Relaxed structures: Fm-3m NiSi2(111) on Fm-3m Au(111)

4 cells of NiSi2(111) on 7 of Au(111), with [1-10] along [2-31]; the film is strained by +1.2% and +1.2% in the plane and −0.6% along its normal. The learned potential PET-MAD placed the film on the substrate, for up to three pairs of terminations. DFT then relaxed up to 6 Å on each side of the interface, with the rest of the substrate held and the rest of the film rigid, and the same atoms of each slab alone.

The interface (35 Au, 16 Ni and 32 Si atoms), relaxed in r2SCAN+rVV10:
83
Lattice="-1.4537 7.5535 0 -5.8147 -5.0357 0 0 0 35.84" pbc="T T F"
Au -5.813 -3.36 6.784
Au -4.359 -0.842 6.784
Au -1.452 -0.842 6.784
Au -5.813 1.676 6.784
Au -2.906 1.676 6.784
Au -4.359 4.194 6.784
Au -1.452 4.194 6.784
Au -4.361 -2.522 9.211
Au -5.814 -0.004 9.211
Au -2.907 -0.004 9.211
Au -4.361 2.514 9.211
Au -1.454 2.514 9.211
Au -2.907 5.032 9.211
Au -1.453 7.55 9.211
Au -5.815 -1.679 11.582
Au -2.907 -1.679 11.582
Au -4.361 0.839 11.582
Au -1.454 0.839 11.582
Au -5.815 3.357 11.582
Au -2.907 3.357 11.582
Au -1.454 5.875 11.582
Au -5.806 -3.302 13.93
Au -4.329 -0.866 13.931
Au -1.399 -0.861 13.928
Au -5.793 1.722 13.932
Au -2.945 1.655 13.928
Au -1.488 4.191 13.931
Au -4.355 4.204 14.102
Au -5.808 0.001 16.188
Au -5.794 -4.916 16.278
Au -2.802 -0.07 16.275
Au -1.56 2.472 16.275
Au -4.356 -2.392 16.508
Au -4.462 2.453 16.508
Au -2.795 4.975 16.508
Si -5.045 -3.811 18.408
Si -2.212 -1.266 18.409
Si -2.88 2.56 18.408
Si -5.801 -0.001 18.535
Ni -1.44 0.841 19.148
Ni -4.352 -1.702 19.228
Ni -5.051 2.109 19.226
Ni -2.187 4.633 19.227
Si -3.604 0.421 19.859
Si -0.723 2.927 19.86
Si -4.348 4.2 19.92
Si -1.447 6.732 19.86
Si -1.441 0.838 21.436
Si -4.352 -1.692 21.48
Si -5.063 2.102 21.479
Si -2.179 4.624 21.48
Ni -3.613 0.411 22.226
Ni -0.727 2.936 22.227
Ni -1.436 6.726 22.226
Ni -4.349 4.197 22.263
Si -5.08 -3.769 22.988
Si -2.159 -1.254 22.988
Si -5.801 0.002 22.974
Si -2.896 2.514 22.988
Si -3.622 0.42 24.564
Si -0.714 2.938 24.564
Si -4.349 4.197 24.564
Si -1.441 6.715 24.564
Ni -5.076 -3.776 25.295
Ni -2.168 -1.258 25.295
Ni -5.803 0.001 25.295
Ni -2.895 2.519 25.295
Si -4.349 -1.677 26.071
Si -1.442 0.841 26.071
Si -5.076 2.1 26.071
Si -2.169 4.618 26.071
Si -5.075 -3.777 27.657
Si -2.168 -1.26 27.657
Si -5.802 -0.001 27.657
Si -2.895 2.517 27.657
Ni -4.349 -1.68 28.356
Ni -1.442 0.838 28.356
Ni -5.076 2.097 28.356
Ni -2.169 4.614 28.356
Si -3.623 0.42 29.1
Si -0.716 2.938 29.1
Si -4.35 4.197 29.1
Si -1.443 6.715 29.1

The strained slab of Fm-3m NiSi2(111) alone (16 Ni and 32 Si atoms), relaxed in r2SCAN+rVV10:
48
Lattice="-1.4537 7.5535 0 -5.8147 -5.0357 0 0 0 24" pbc="T T F"
Si -5.066 -3.779 6.715
Si -2.159 -1.261 6.715
Si -5.793 -0.002 6.715
Si -2.886 2.516 6.715
Ni -4.339 -1.679 7.415
Ni -1.432 0.839 7.415
Ni -5.066 2.098 7.415
Ni -2.159 4.616 7.415
Si -3.612 0.42 8.094
Si -0.705 2.938 8.094
Si -4.339 4.197 8.094
Si -1.431 6.715 8.094
Si -4.34 -1.685 9.69
Si -1.433 0.833 9.69
Si -5.067 2.092 9.69
Si -2.159 4.61 9.69
Ni -3.612 0.416 10.455
Ni -0.705 2.933 10.454
Ni -4.339 4.192 10.455
Ni -1.431 6.71 10.454
Si -5.065 -3.778 11.215
Si -2.157 -1.26 11.215
Si -5.791 -0.001 11.215
Si -2.884 2.517 11.215
Si -3.61 0.417 12.789
Si -0.702 2.935 12.789
Si -4.336 4.193 12.789
Si -1.429 6.711 12.789
Ni -5.064 -3.779 13.52
Ni -2.156 -1.262 13.52
Ni -5.79 -0.003 13.52
Ni -2.883 2.515 13.52
Si -4.337 -1.68 14.296
Si -1.43 0.838 14.296
Si -5.064 2.097 14.296
Si -2.156 4.614 14.296
Si -5.063 -3.781 15.882
Si -2.156 -1.263 15.882
Si -5.79 -0.004 15.882
Si -2.883 2.514 15.882
Ni -4.337 -1.684 16.581
Ni -1.43 0.834 16.581
Ni -5.064 2.093 16.581
Ni -2.157 4.611 16.581
Si -3.611 0.417 17.325
Si -0.704 2.934 17.325
Si -4.338 4.193 17.325
Si -1.431 6.711 17.325
